Relaxed structures: P4/nmm HfSiS(001) on Fm-3m Cs2TeCl6(100)

9 cells of HfSiS(001) on 2 of Cs2TeCl6(100), with [010] along [001]; the film is strained by −1.5% and −1.5% in the plane and +1.6% along its normal. The learned potential PET-MAD placed the film on the substrate, for up to three pairs of terminations. DFT then relaxed up to 6 Å on each side of the interface, with the rest of the substrate held and the rest of the film rigid, and the same atoms of each slab alone.

The interface (48 Cl, 16 Cs, 36 Hf, 36 S, 36 Si and 8 Te atoms), relaxed in r2SCAN+rVV10:
180
Lattice="7.3418 7.3418 0 -7.3418 7.3418 0 0 0 51.84" pbc="T T F"
Cl 3.665 3.672 6.809
Cl 3.665 11.014 6.809
Cs -3.673 7.343 7.157
Cs 3.669 7.343 7.157
Te -3.668 3.671 9.4
Te -3.668 11.013 9.4
Cl -5.466 5.484 9.461
Cl -1.873 5.486 9.455
Cl 1.876 5.484 9.461
Cl 5.469 5.486 9.455
Cl -5.467 9.195 9.458
Cl -1.875 9.191 9.457
Cl 1.874 9.195 9.458
Cl 5.466 9.191 9.457
Cl -3.666 3.669 11.946
Cl -3.666 11.01 11.946
Cs 0.005 3.668 12.015
Cs 0.005 11.009 12.015
Cs -3.667 7.341 12.087
Cl -0.002 7.338 12.095
Cs 3.674 7.341 12.087
Cl 7.339 7.338 12.095
Te 0 0 14.658
Cl -1.803 1.803 14.658
Cl 1.803 1.803 14.658
Cl -5.539 5.539 14.658
Cl -1.803 5.539 14.658
Cl 1.803 5.539 14.658
Cl 5.539 5.539 14.658
Te 0 7.342 14.658
Cl -1.803 9.145 14.658
Cl 1.803 9.145 14.658
Cl 0 0 17.208
Cl 0 7.342 17.208
Cl -3.671 3.671 17.299
Cs 0 3.671 17.253
Cl 3.671 3.671 17.299
Cs -3.671 7.342 17.253
Cs 3.671 7.342 17.253
Cs 0 11.013 17.253
Cl -1.868 1.868 19.849
Cl 1.868 1.868 19.849
Te -3.671 3.671 19.849
Te 3.671 3.671 19.849
Cl -5.474 5.474 19.849
Cl -1.868 5.474 19.849
Cl 1.868 5.474 19.849
Cl 5.474 5.474 19.849
Cl -1.868 9.209 19.849
Cl 1.868 9.209 19.849
Cl -0.008 0.028 22.445
Cl -3.667 3.674 22.405
Cs -0.001 3.689 22.438
Cl 3.666 3.675 22.405
Cs -0.002 11.012 22.414
Cs -3.661 7.349 22.488
Cs 3.652 7.346 22.496
Cl -0.008 7.327 22.684
Cl -5.54 5.545 24.939
Te 0 0.013 24.986
Cl -1.799 1.826 24.997
Cl 1.793 1.83 24.986
Cl 5.538 5.544 24.956
Cl -1.807 5.556 25.137
Cl 1.784 5.552 25.143
Cl -1.806 9.167 25.063
Cl 1.796 9.159 25.066
Te -0.012 7.366 25.201
Cs 0.013 11.094 27.249
Cs -0.007 3.614 27.338
Cl 0.019 14.66 27.557
Cl -0.033 7.462 27.853
S -0.092 0.346 30.736
S -2.528 2.786 30.665
S 2.347 2.786 30.664
S -4.995 5.225 30.664
S -0.09 5.208 30.685
S 4.813 5.225 30.665
S -2.549 7.678 30.672
S 2.37 7.679 30.675
S -0.09 10.134 30.689
Hf -0.09 7.673 31.649
Hf -0.091 2.779 31.706
Hf -2.54 5.234 31.677
Hf 2.36 5.234 31.678
Hf -4.985 7.677 31.682
Hf 4.805 7.677 31.684
Hf -2.541 10.121 31.679
Hf 2.361 10.121 31.68
Hf -0.091 12.579 31.695
Si -1.315 1.559 33.835
Si 1.135 1.559 33.834
Si -3.761 4.007 33.824
Si -1.315 4.009 33.83
Si 1.135 4.009 33.83
Si 3.581 4.007 33.824
Si -6.207 6.454 33.832
Si -3.76 6.454 33.826
Si -1.313 6.456 33.82
Si 1.132 6.456 33.82
Si 3.58 6.454 33.827
Si 6.027 6.454 33.832
Si -3.76 8.901 33.827
Si -1.313 8.899 33.82
Si 1.132 8.899 33.82
Si 3.58 8.901 33.827
Si -1.315 11.347 33.828
Si 1.134 11.347 33.828
Hf -0.09 0.336 35.984
Hf -2.538 2.783 35.984
Hf 2.357 2.783 35.984
Hf -4.985 5.23 35.984
Hf -0.09 5.23 35.984
Hf 4.804 5.23 35.984
Hf -2.538 7.678 35.984
Hf 2.357 7.678 35.984
Hf -0.09 10.125 35.984
S -0.09 2.783 36.903
S -2.538 5.231 36.903
S 2.357 5.231 36.903
S -4.985 7.678 36.903
S -0.09 7.678 36.903
S 4.804 7.678 36.903
S -2.538 10.125 36.903
S 2.357 10.125 36.903
S -0.09 12.572 36.903
S -0.089 0.336 38.877
S -2.536 2.784 38.877
S 2.358 2.784 38.877
S -4.984 5.231 38.877
S -0.089 5.231 38.877
S 4.805 5.231 38.877
S -2.536 7.678 38.877
S 2.358 7.678 38.877
S -0.089 10.125 38.877
Hf -0.089 2.783 39.797
Hf -2.536 5.23 39.797
Hf 2.358 5.23 39.797
Hf -4.984 7.677 39.797
Hf -0.089 7.677 39.797
Hf 4.805 7.677 39.797
Hf -2.536 10.125 39.797
Hf 2.358 10.124 39.797
Hf -0.089 12.572 39.797
Si -1.314 1.561 41.934
Si 1.134 1.56 41.935
Si -3.761 4.008 41.934
Si -1.313 4.008 41.935
Si 1.133 4.008 41.934
Si 3.582 4.008 41.935
Si -6.208 6.455 41.934
Si -3.76 6.455 41.935
Si -1.314 6.455 41.934
Si 1.134 6.455 41.935
Si 3.581 6.455 41.934
Si 6.029 6.455 41.935
Si -3.761 8.902 41.934
Si -1.313 8.902 41.935
Si 1.133 8.902 41.934
Si 3.582 8.902 41.935
Si -1.314 11.35 41.934
Si 1.134 11.349 41.935
Hf -0.09 0.337 44.061
Hf -2.537 2.784 44.061
Hf 2.357 2.784 44.061
Hf -4.984 5.231 44.061
Hf -0.09 5.231 44.061
Hf 4.805 5.231 44.061
Hf -2.537 7.678 44.061
Hf 2.357 7.678 44.061
Hf -0.09 10.126 44.061
S -0.091 2.783 45.064
S -2.538 5.231 45.064
S 2.357 5.231 45.064
S -4.985 7.678 45.064
S -0.091 7.678 45.064
S 4.804 7.678 45.064
S -2.538 10.125 45.064
S 2.357 10.125 45.064
S -0.091 12.572 45.064

The strained slab of P4/nmm HfSiS(001) alone (36 Hf, 36 S and 36 Si atoms), relaxed in r2SCAN+rVV10:
108
Lattice="7.3418 7.3418 0 -7.3418 7.3418 0 0 0 28" pbc="T T F"
S -0.089 0.336 6.787
S -2.536 2.784 6.787
S 2.358 2.784 6.787
S -4.984 5.231 6.787
S -0.089 5.231 6.787
S 4.805 5.231 6.787
S -2.536 7.678 6.787
S 2.358 7.678 6.787
S -0.089 10.125 6.787
Hf -0.089 2.784 7.794
Hf -2.536 5.231 7.794
Hf 2.358 5.231 7.794
Hf -4.984 7.678 7.794
Hf -0.089 7.678 7.794
Hf 4.806 7.678 7.794
Hf -2.536 10.126 7.794
Hf 2.358 10.126 7.794
Hf -0.089 12.573 7.794
Si -1.313 1.56 9.938
Si 1.135 1.56 9.938
Si -3.76 4.007 9.938
Si -1.313 4.007 9.938
Si 1.135 4.007 9.938
Si 3.582 4.007 9.938
Si -6.207 6.455 9.938
Si -3.76 6.455 9.938
Si -1.313 6.455 9.938
Si 1.135 6.455 9.938
Si 3.582 6.455 9.938
Si 6.029 6.455 9.938
Si -3.76 8.902 9.938
Si -1.313 8.902 9.938
Si 1.135 8.902 9.938
Si 3.582 8.902 9.938
Si -1.313 11.349 9.938
Si 1.135 11.349 9.938
Hf -0.089 0.336 12.092
Hf -2.536 2.784 12.092
Hf 2.358 2.783 12.092
Hf -4.983 5.231 12.092
Hf -0.089 5.231 12.092
Hf 4.806 5.231 12.092
Hf -2.536 7.678 12.092
Hf 2.358 7.678 12.092
Hf -0.089 10.125 12.092
S -0.089 2.784 13.011
S -2.536 5.231 13.011
S 2.358 5.231 13.011
S -4.983 7.678 13.011
S -0.089 7.678 13.011
S 4.806 7.678 13.011
S -2.536 10.125 13.011
S 2.358 10.125 13.011
S -0.089 12.573 13.011
S -0.088 0.337 14.985
S -2.535 2.784 14.985
S 2.36 2.784 14.985
S -4.982 5.231 14.985
S -0.088 5.231 14.985
S 4.807 5.231 14.985
S -2.535 7.678 14.985
S 2.36 7.678 14.985
S -0.088 10.126 14.985
Hf -0.088 2.783 15.905
Hf -2.535 5.23 15.905
Hf 2.36 5.23 15.905
Hf -4.982 7.678 15.905
Hf -0.088 7.678 15.905
Hf 4.807 7.678 15.905
Hf -2.535 10.125 15.905
Hf 2.36 10.125 15.905
Hf -0.088 12.572 15.905
Si -1.312 1.561 18.042
Si 1.136 1.561 18.043
Si -3.76 4.008 18.042
Si -1.311 4.008 18.043
Si 1.135 4.008 18.042
Si 3.583 4.008 18.043
Si -6.207 6.455 18.042
Si -3.759 6.455 18.043
Si -1.313 6.455 18.042
Si 1.136 6.455 18.043
Si 3.582 6.455 18.042
Si 6.03 6.455 18.043
Si -3.76 8.903 18.042
Si -1.311 8.903 18.043
Si 1.135 8.903 18.042
Si 3.583 8.902 18.043
Si -1.312 11.35 18.042
Si 1.136 11.35 18.043
Hf -0.088 0.337 20.169
Hf -2.535 2.784 20.169
Hf 2.359 2.784 20.169
Hf -4.983 5.231 20.169
Hf -0.088 5.231 20.169
Hf 4.806 5.231 20.169
Hf -2.535 7.679 20.169
Hf 2.359 7.679 20.169
Hf -0.088 10.126 20.169
S -0.089 2.784 21.172
S -2.536 5.231 21.172
S 2.358 5.231 21.172
S -4.984 7.678 21.172
S -0.089 7.678 21.172
S 4.805 7.678 21.172
S -2.536 10.126 21.172
S 2.358 10.126 21.172
S -0.089 12.573 21.172
